Relaxed crystal structures

La2Os3B5 (C2), relaxed in r2SCAN:
{"group": "C2", "cell": {"a": 10.888, "b": 4.078, "c": 8.124, "beta": 125.86}, "sites": [["La", "4c", 0.1701, 0, 0.7609], ["Os", "2a", 0, 0.7956, 0], ["Os", "4c", 0.1319, 0.5152, 0.4062], ["B", "2b", 0, 0.5096, 0.5], ["B", "4c", 0.0206, 0.2841, 0.1185], ["B", "4c", 0.1423, 0.0037, 0.3143]]}

La2Mg3Os (P4/mmm), relaxed in r2SCAN:
{"group": "P4/mmm", "cell": {"a": 3.47, "c": 12.956}, "sites": [["Os", "1a", 0, 0, 0], ["La", "2h", 0.5, 0.5, 0.1382], ["Mg", "2g", 0, 0, 0.3542], ["Mg", "1d", 0.5, 0.5, 0.5]]}

Ca3La2Os (P4/mmm), relaxed in r2SCAN:
{"group": "P4/mmm", "cell": {"a": 3.601, "c": 16.517}, "sites": [["Os", "1a", 0, 0, 0], ["La", "2h", 0.5, 0.5, 0.1038], ["Ca", "2g", 0, 0, 0.3124], ["Ca", "1d", 0.5, 0.5, 0.5]]}

Ca7La2Os (P-3m1), relaxed in r2SCAN:
{"group": "P-3m1", "cell": {"a": 4.069, "c": 29.073}, "sites": [["Os", "1a", 0, 0, 0], ["La", "2d", "1/3", "2/3", 0.0533], ["Ca", "2c", 0, 0, 0.1724], ["Ca", "2d", "2/3", "1/3", 0.2812], ["Ca", "2d", "1/3", "2/3", 0.3905], ["Ca", "1b", 0, 0, 0.5]]}

Ca7La2Os (P-6m2), relaxed in r2SCAN:
{"group": "P-6m2", "cell": {"a": 3.991, "c": 29.608}, "sites": [["Os", "1a", 0, 0, 0], ["La", "2h", "1/3", "2/3", 0.057], ["Ca", "2g", 0, 0, 0.1738], ["Ca", "2h", "1/3", "2/3", 0.2824], ["Ca", "2g", 0, 0, 0.3911], ["Ca", "1d", "1/3", "2/3", 0.5]]}

Ca7La2Os (R-3m), relaxed in r2SCAN:
{"group": "R-3m", "cell": {"a": 4.07, "c": 87.775}, "sites": [["Os", "3a", 0, 0, 0], ["La", "6c", 0, 0, 0.351], ["Ca", "6c", 0, 0, 0.0574], ["Ca", "6c", 0, 0, 0.427], ["Ca", "6c", 0, 0, 0.1302], ["Ca", "3b", 0, 0, 0.5]]}

Ca6La3Os (P63/mmc), relaxed in r2SCAN:
{"group": "P6_3/mmc", "cell": {"a": 12.006, "c": 6.42}, "sites": [["Os", "2a", 0, 0, 0], ["La", "6h", 0.1126, 0.2252, 0.25], ["Ca", "6h", 0.4456, 0.8912, 0.25], ["Ca", "6h", 0.7759, 0.5518, 0.25]]}

Ca11La7Os2 (Amm2), relaxed in r2SCAN:
{"group": "Amm2", "cell": {"a": 6.411, "b": 11.988, "c": 20.776}, "sites": [["Os", "4c", 0.2493, 0, 0], ["La", "2a", 0, 0, 0.1125], ["La", "4d", 0, 0.1728, 0.9443], ["La", "2b", 0.5, 0, 0.8879], ["La", "4e", 0.5, 0.1685, 0.0563], ["La", "2a", 0, 0, 0.4411], ["Ca", "4d", 0, 0.6683, 0.7774], ["Ca", "2a", 0, 0, 0.7765], ["Ca", "4d", 0, 0.1619, 0.6106], ["Ca", "2b", 0.5, 0, 0.5492], ["Ca", "4e", 0.5, 0.6664, 0.2224], ["Ca", "2b", 0.5, 0, 0.2245], ["Ca", "4e", 0.5, 0.1607, 0.3885]]}

LaOsPO (P4/nmm), relaxed in r2SCAN:
{"group": "P4/nmm", "origin": 2, "cell": {"a": 4.055, "c": 8.517}, "sites": [["La", "2c", 0.25, 0.25, 0.1443], ["Os", "2b", 0.75, 0.25, 0.5], ["P", "2c", 0.25, 0.25, 0.6375], ["O", "2a", 0.75, 0.25, 0]]}

Sr3Ca9La6Os2 (P-6m2), relaxed in r2SCAN:
{"group": "P-6m2", "cell": {"a": 12.184, "c": 6.515}, "sites": [["Os", "2g", 0, 0, 0.25], ["La", "3j", 0.1098, 0.8902, 0], ["La", "3k", 0.8887, 0.1113, 0.5], ["Sr", "3j", 0.4481, 0.5519, 0], ["Ca", "3j", 0.7759, 0.2241, 0], ["Ca", "3k", 0.557, 0.443, 0.5], ["Ca", "3k", 0.2222, 0.7778, 0.5]]}

Ca6La3Os (P21/m), relaxed in r2SCAN:
{"group": "P2_1/m", "cell": {"a": 11.695, "b": 4.105, "c": 17.045, "beta": 88.11}, "sites": [["Os", "2e", 0.8403, 0.25, 0.9695], ["La", "2e", 0.0898, 0.25, 0.9228], ["La", "2e", 0.2009, 0.25, 0.1356], ["La", "2e", 0.6277, 0.25, 0.0288], ["Ca", "2e", 0.3067, 0.25, 0.3635], ["Ca", "2e", 0.4162, 0.25, 0.5812], ["Ca", "2e", 0.523, 0.25, 0.8007], ["Ca", "2e", 0.7502, 0.25, 0.2548], ["Ca", "2e", 0.8608, 0.25, 0.473], ["Ca", "2e", 0.9725, 0.25, 0.6916]]}

Ca7La2Os (P21/m), relaxed in r2SCAN:
{"group": "P2_1/m", "cell": {"a": 11.91, "b": 4.078, "c": 16.858, "beta": 89.23}, "sites": [["Os", "2e", 0.8507, 0.25, 0.9617], ["La", "2e", 0.0887, 0.25, 0.9256], ["La", "2e", 0.1995, 0.25, 0.1359], ["Ca", "2e", 0.6322, 0.25, 0.0307], ["Ca", "2e", 0.306, 0.25, 0.3647], ["Ca", "2e", 0.4161, 0.25, 0.582], ["Ca", "2e", 0.5258, 0.25, 0.8004], ["Ca", "2e", 0.7489, 0.25, 0.2533], ["Ca", "2e", 0.862, 0.25, 0.4719], ["Ca", "2e", 0.973, 0.25, 0.6927]]}
